Relaxed structures from a DFT study of interstitial O in amorphous In2O3

They can include metastable forms and reference structures, such as a clean host or a free molecule. Learned potentials proposed many of the starting structures, and made any amorphous part.

A periodic cell (In72O109, charge -2), relaxed in HSE06:
181
Lattice="13.4333 0 0 0 13.4333 0 0 0 13.4333" pbc="T T T"
O 11.929 0.397 0.072
In 13.14 8.034 0.106
O 6.802 3.082 0.227
In 9.933 6.706 0.199
In 9.775 10.101 0.212
In 2.024 10.789 0.169
In 7.517 1.169 0.278
O 5.536 7.397 0.314
O 1.084 4.012 0.354
O 3.934 4.699 0.716
In 12.579 4.801 0.835
In 12.584 11.897 0.857
O 2.981 12.444 0.932
O 11.193 8.403 1.071
O 0.559 9.628 1.161
In 7.965 4.416 1.31
In 7.286 8.327 1.345
O 5.959 13.414 1.269
In 2.703 2.898 1.381
O 6.072 10.144 1.424
In 10.517 1.264 1.499
O 1.088 1.429 1.458
O 3.459 9.667 1.518
O 12.095 2.9 1.62
O 8.434 6.518 1.735
In 7.456 11.808 1.72
O 10.941 5.442 1.99
In 4.935 6.243 2.025
O 0.128 6.514 1.959
O 8.624 9.945 1.978
O 8.593 0.305 2.064
In 1.968 8.333 2.107
O 10.937 11.582 2.183
O 9.219 3.03 2.36
O 6.354 4.858 2.568
O 0.277 12.26 2.568
In 2.083 13.254 2.646
O 3.552 1.477 2.742
O 3.055 6.683 2.781
In 11.597 7.236 2.785
In 4.726 10.456 3.055
O 11.548 0.92 3.236
In 13.364 2.119 3.213
O 1.749 3.558 3.155
O 6.326 7.664 3.153
In 5.289 0.442 3.302
O 6.49 2.137 3.419
In 1.372 5.573 3.414
In 10.109 10.037 3.434
In 10.705 3.921 3.569
O 6.336 11.921 3.559
In 8.405 1.558 3.845
O 3.61 12.162 3.8
O 9.941 7.965 3.885
In 12.087 12.435 3.9
In 8.12 6.792 3.995
O 1.404 8.886 4.041
O 12.607 3.718 4.383
In 6.049 3.971 4.439
O 11.883 10.44 4.445
O 1.265 0.956 4.473
In 2.973 2.391 4.611
O 12.482 7.121 4.584
O 9.56 5.305 4.726
O 4.699 9.32 4.787
O 4.084 4.198 4.876
O 9.009 10.765 4.981
O 9.796 2.585 5.086
O 4.581 1.014 5.327
O 6.708 5.803 5.323
In 13.002 9.029 5.261
O 7.867 0.325 5.429
O 1.389 5.604 5.388
In 7.304 11.796 5.415
In 2.757 8.871 5.563
In 5.811 7.732 5.658
O 12.053 13.422 5.733
In 10.807 6.689 5.827
O 7.954 8.025 5.917
In 3.677 12.366 5.918
O 7.038 3.055 6.053
In 0.18 4.108 6.3
O 2.187 3.117 6.438
In 10.961 1.567 6.492
In 8.674 4.135 6.488
In 3.135 5.212 6.477
O 3.746 7.274 6.513
In 0.513 0.315 6.593
In 6.358 1.142 6.65
O 11.166 8.534 6.724
In 9.239 9.564 6.692
O 2.869 10.595 6.688
O 5.6 12.279 6.685
O 0.84 8.614 6.78
O 12.224 5.54 6.93
O 0.151 11.656 6.996
O 2.515 0.158 7.109
O 12.881 2.295 7.139
O 7.751 11.007 7.329
O 9.503 5.86 7.385
In 3.137 1.937 7.833
O 10.014 3.08 7.834
O 5.965 7.916 7.825
O 1.436 5.37 7.928
O 10.416 0.212 8.069
In 7.763 6.925 8.084
In 0.34 7.067 8.062
In 1.313 10.318 8.147
O 10.378 10.843 8.121
O 5.161 2.05 8.166
In 12.051 12.087 8.334
O 3.996 4.975 8.447
In 5.997 10.923 8.39
O 7.582 0.695 8.487
In 11.054 4.872 8.53
O 7.346 4.838 8.632
O 9.002 8.506 8.626
In 4.056 7.916 8.669
O 0.177 0.295 8.848
In 8.9 12.14 8.766
In 11.091 8.786 8.927
O 1.954 8.263 9.079
O 12.798 10.018 9.14
In 5.578 4.003 9.249
O 4.437 9.93 9.176
In 9.372 1.629 9.334
O 12.13 6.925 9.326
O 2.057 2.656 9.419
In 13.056 2.132 9.537
O 12.814 4.137 9.521
In 2.258 4.8 9.714
O 5.48 12.446 9.766
O 1.861 11.348 9.859
In 6.133 0.961 9.983
O 7.682 10.768 9.99
O 7.65 6.991 10.412
O 10.324 5.007 10.498
O 12.126 12.355 10.511
O 11.136 1.746 10.598
In 3.787 11.376 10.6
O 9.014 13.153 10.621
O 5.014 2.539 10.705
O 8.4 2.894 10.688
In 8.178 4.986 10.716
O 3.917 7.147 10.661
In 8.396 8.92 10.777
In 0.86 12.89 10.797
O 10.48 9.261 10.926
In 12.457 5.557 11.027
O 1.136 6.006 11.083
In 2.009 8.128 11.2
In 12.33 10.377 11.208
In 2.823 2.01 11.278
O 6.071 5.005 11.328
O 3.083 13.358 11.354
O 0.695 1.507 11.478
O 3.131 4.151 11.53
In 5.798 7.081 11.557
In 7.039 11.885 11.593
O 0.084 8.794 11.698
O 6.34 9.072 11.741
In 10.726 13.325 11.785
In 10.181 3.22 11.91
O 6.442 0.45 12.038
O 3.074 9.791 12.066
O 5.081 11.51 12.367
O 12.141 3.717 12.454
In 5.108 3.629 12.613
O 0.476 11.736 12.591
O 11.201 11.244 12.81
O 9.048 4.899 12.906
In 2.296 5.459 12.922
O 11.964 6.388 12.883
O 8.733 8.363 13.023
O 9.527 1.523 13.084
O 3.781 1.984 13.213
In 4.888 9.556 13.207
O 8.288 11.646 13.228
In 4.434 13.362 13.181
In 13.276 2.051 13.302
O 1.893 7.415 13.384
